Relaxed surfaces of Sr3La4O9 (R3)

Miller indices refer to the conventional cell with roughly a = 6.2 Å, c = 26.2 Å. A slab's termination, or an adsorbate's site, needn't be the most stable one. Unless it was free, the lattice is the bulk crystal's, which may come from another functional.

A (0001) slab (8 La, 18 O and 6 Sr atoms), relaxed in r2SCAN with the first 13 atoms held:
32
Lattice="6.1965 0 0 -3.0982 5.3663 0 0 0 32.7799" pbc="T T F"
La 0 3.578 13.336
Sr 3.098 1.789 14.004
O -0.83 1.9 15.016
O 1.868 3.697 15.016
O -1.038 5.136 15.016
La 0 0 16.005
La 0 3.578 16.775
O -0.734 1.79 18.093
O 1.915 3.836 18.093
O -1.181 5.107 18.093
Sr 3.098 1.789 18.849
La 0 0 19.54
Sr 0 3.578 20.295
La 0 0 8.063
O 1.791 0.088 9.254
O 5.225 1.507 9.254
O 2.279 3.771 9.254
Sr 0 3.578 10.069
La 3.098 1.789 10.449
Sr 0 0 11.553
O 3.769 0.011 11.913
O 1.224 2.097 11.913
O 4.302 3.258 11.913
O 4.24 0.312 20.824
O 1.248 1.539 20.824
O 3.807 3.516 20.824
La 3.098 1.789 22.409
Sr 0 0 22.768
O -1.055 1.934 23.695
O 1.951 3.486 23.695
O -0.896 5.313 23.695
La 0 3.578 24.613

A (10-17) slab (32 La, 72 O and 24 Sr atoms), relaxed in r2SCAN with the first 52 atoms held:
128
Lattice="12.393 0 0 -3.0982 15.394 0 0 0 28.1266" pbc="T T F"
O -0.83 4.809 11.987
O 5.366 4.809 11.987
Sr 0 11.494 12.055
Sr 6.196 11.494 12.055
La 0 6.93 12.288
La 6.196 6.93 12.288
La 0 2.467 12.377
La 6.196 2.467 12.377
O 0.739 0.231 12.468
O 6.936 0.231 12.468
La 3.098 13.351 12.534
La 9.295 13.351 12.534
La 3.098 8.833 12.702
La 9.295 8.833 12.702
O 2.365 11.053 12.67
O 8.561 11.053 12.67
Sr 3.098 4.311 12.875
Sr 9.295 4.311 12.875
Sr 0 15.245 12.96
Sr 6.196 15.245 12.96
O 2.06 6.542 13.227
O 8.257 6.542 13.227
O 4.298 1.865 13.637
O 10.494 1.865 13.637
O -1.181 12.72 13.862
O 5.015 12.72 13.862
O -1.23 7.712 14.063
O 4.967 7.712 14.063
O 1.16 2.906 14.382
O 7.356 2.906 14.382
O 1.915 13.754 14.601
O 8.111 13.754 14.601
O 2.268 9.174 15.109
O 8.464 9.174 15.109
Sr 0 0.465 15.177
Sr 6.196 0.465 15.177
La 3.098 11.295 15.409
La 9.295 11.295 15.409
La 3.098 6.832 15.499
La 9.295 6.832 15.499
O 3.837 4.596 15.59
O 10.034 4.596 15.59
La 3.098 2.322 15.655
La 9.295 2.322 15.655
O 2.365 0.024 15.792
O 8.561 0.024 15.792
La 0 13.197 15.824
La 6.196 13.197 15.824
Sr 0 8.676 15.996
Sr 6.196 8.676 15.996
Sr 0 4.216 16.082
Sr 6.196 4.216 16.082
O 4.049 9.128 8.473
O 8.442 13.574 8.48
O 2.24 4.654 8.616
O 10.138 9.277 8.576
O 8.455 4.734 8.657
O 2.356 0.406 8.991
O 8.538 0.486 9.041
Sr 3.169 7.028 9.114
Sr 9.373 7.07 9.178
La 6.339 13.547 9.185
La 3.07 2.537 9.294
La 9.291 2.581 9.263
La 0.036 13.573 9.331
La 6.097 9.018 9.356
La -0.187 9.108 9.405
Sr 9.143 11.375 9.369
La 0.211 4.57 9.64
La 6.405 4.57 9.649
O 6.742 11.236 9.616
O 0.726 11.34 9.559
O 5.499 6.616 9.657
O -0.635 6.684 9.659
Sr -3.031 15.348 9.711
O 5.322 2.376 9.831
O 11.539 2.401 9.805
Sr 3.102 10.785 9.898
Sr 6.415 0.043 9.965
O 4.145 13.058 10.365
O -1.678 12.989 10.578
O 1.847 8.335 10.739
O 7.921 8.12 10.839
O 1.863 3.291 11.076
O 8.059 3.25 11.072
O 1.232 14.172 11.133
O 7.3 13.923 11.287
O 4.993 9.374 11.404
O -1.045 9.284 11.531
O -1.013 10.933 16.384
O 5.13 10.903 16.376
O 11.387 1.894 16.849
O 1.219 6.203 16.824
O 7.399 6.216 16.798
O 4.999 1.579 16.936
O 8.012 12.038 17.105
O 1.823 12.211 17.138
O 4.359 7.285 17.424
O 10.584 7.319 17.402
O 8.201 2.559 17.802
O 2.039 2.524 17.985
O 5.545 13.443 18.147
O -0.94 13.507 18.156
La 2.995 0.236 18.319
Sr 3.206 4.937 18.301
Sr 9.322 4.91 18.261
La 9.308 0.241 18.445
O 0.667 9.01 18.424
O 6.804 8.973 18.45
O 5.554 4.321 18.64
La -0.154 11.145 18.614
La 5.918 11.092 18.618
O -0.721 4.382 18.681
La -0.083 2.229 18.885
La 6.345 6.621 18.868
La 0.149 6.673 18.856
Sr 3.015 8.745 18.915
Sr 9.193 8.739 18.871
Sr 9.236 13.067 18.927
La 6.164 2.006 18.961
Sr 3.259 13.455 19.098
O 11.555 0.064 19.267
O 4.741 0.003 19.433
O -2.176 10.915 19.464
O 3.916 11.024 19.48
O 7.566 0.318 19.671
O 2.197 6.58 19.688
O 8.401 6.575 19.664

A (01-15) slab (24 La, 54 O and 18 Sr atoms), relaxed in r2SCAN with the first 36 atoms held:
96
Lattice="12.393 0 0 3.0982 12.6563 0 0 0 27.0307" pbc="T T F"
O 6.936 6.073 11.455
O 13.132 6.073 11.455
Sr 6.196 8.798 11.617
Sr 12.393 8.798 11.617
O 5.015 1.379 12.159
O 11.212 1.379 12.159
O 8.464 9.592 12.253
O 14.661 9.592 12.253
La 3.098 12.023 12.309
La 9.295 12.023 12.309
O 4.298 4.653 12.877
O 10.494 4.653 12.877
La 3.098 2.587 12.998
La 9.295 2.587 12.998
O 1.915 0.482 13.058
O 8.111 0.482 13.058
La 6.196 5.798 13.676
La 12.393 5.798 13.676
O 1.16 3.748 13.782
O 7.356 3.748 13.782
O 5.159 8.087 13.761
O 11.355 8.087 13.761
La 3.098 8.95 14.297
La 9.295 8.95 14.297
O 8.561 11.692 14.506
O 14.758 11.692 14.506
Sr 6.196 1.857 14.797
Sr 12.393 1.857 14.797
O 1.868 7.07 14.778
O 8.065 7.07 14.778
Sr 6.196 12.226 15.041
Sr 12.393 12.226 15.041
O 3.837 2.28 15.252
O 10.034 2.28 15.252
Sr 3.098 5.006 15.414
Sr 9.295 5.006 15.414
Sr 12.219 0.249 8.198
O 10.064 1.071 8.429
O 2.066 0.888 8.562
La 9.333 3.26 8.647
La 2.968 3.149 8.654
O 1.685 4.882 8.764
O 7.895 4.887 9.012
La 6.215 6.372 9.199
La 12.424 6.426 9.193
O 4.745 4.355 9.489
O 7.434 8.304 9.488
O 13.629 8.347 9.472
O 10.948 4.487 9.583
La 9.219 9.579 9.876
La 3.089 9.415 9.992
O 14.58 11.73 10.044
O 10.65 7.739 10.166
O 8.119 11.698 10.171
O 4.435 7.603 10.255
La 3.074 0.04 10.508
La 9.378 0.092 10.473
O 8.519 2.371 10.635
O 2.344 2.732 10.78
Sr 3.124 5.686 10.948
O 11.11 10.923 10.906
Sr 9.312 5.913 10.971
O 4.883 10.851 11.039
Sr 6.254 3.405 11.133
Sr 12.409 3.466 11.226
O 11.496 5.78 16.035
O 5.307 5.866 16.039
La 6.247 8.18 16.035
La 12.447 8.146 16.068
O 5.004 10.211 16.097
O 11.284 10.199 16.164
O 7.598 0.773 16.51
O 8.142 9.367 16.785
La 3.082 11.449 16.76
O 1.075 0.938 16.896
O 14.348 9.332 16.883
La 9.272 11.595 16.937
La 3.251 2.154 17.447
La 9.202 2.171 17.432
O 1.862 4.276 17.428
O 7.122 12.535 17.43
O 8.188 4.339 17.45
O 13.541 12.648 17.855
La 12.272 5.039 18.001
La 6.126 5.156 18.014
O 4.904 3.438 18.331
O 11.906 7.666 18.314
O 5.666 7.863 18.337
Sr 9.585 8.382 18.441
Sr 12.335 10.549 18.406
Sr 6.18 10.556 18.374
O 11.195 3.084 18.564
Sr 3.404 8.526 18.617
O 10.046 10.54 18.916
Sr 12.247 1.063 18.957
O 3.851 10.809 18.96

A (01-12) slab (12 La, 27 O and 9 Sr atoms), relaxed in r2SCAN with the first 20 atoms held:
48
Lattice="6.1965 0 0 0 9.643 0 0 0 30.1895" pbc="T T F"
Sr 0 5.575 12.13
O 2.268 6.555 12.403
Sr 3.098 2.438 12.803
O 0.739 3.006 13.055
O 2.365 9.372 13.646
Sr 0 0.431 13.928
O 5.159 5.765 14.381
La 3.098 6.769 14.534
O 4.298 2.26 14.92
La 0 3.628 15.205
O 5.015 8.612 15.55
O 1.868 5.231 15.717
La 3.098 0.409 15.845
O 1.16 1.785 16.109
La 0 6.821 16.481
O 1.915 8.14 16.729
Sr 3.098 3.584 17.114
O 5.366 4.564 17.386
Sr 0 0.447 17.787
O 3.837 1.015 18.038
Sr 6.021 3.813 7.795
O 3.849 4.412 8.055
O 5.534 1.598 8.675
Sr 3.188 2.312 9.118
O 1.866 7.719 9.597
O 1.185 4.114 9.724
La 0.018 8.92 9.68
La 3.089 5.619 9.878
O 1.83 0.869 10.618
O 4.905 7.193 10.57
La 0.009 2.432 10.925
O 4.175 3.695 11.022
La 3.074 8.686 11.534
O 5.083 0.405 11.632
O 5.483 7.777 18.478
Sr 3.033 7.801 19.011
O 2.179 3.717 19.31
La 6.139 4.617 19.528
O 1.162 0.146 20.037
La 3.08 1.504 20.246
O 1.48 6.323 20.441
O 4.573 6.134 20.587
La 6.002 7.961 20.746
O 4.872 3.19 20.828
La 2.949 4.716 21.344
O 4.504 9.617 21.304
Sr 6.162 1.635 21.98
O 2.016 2.74 22.065
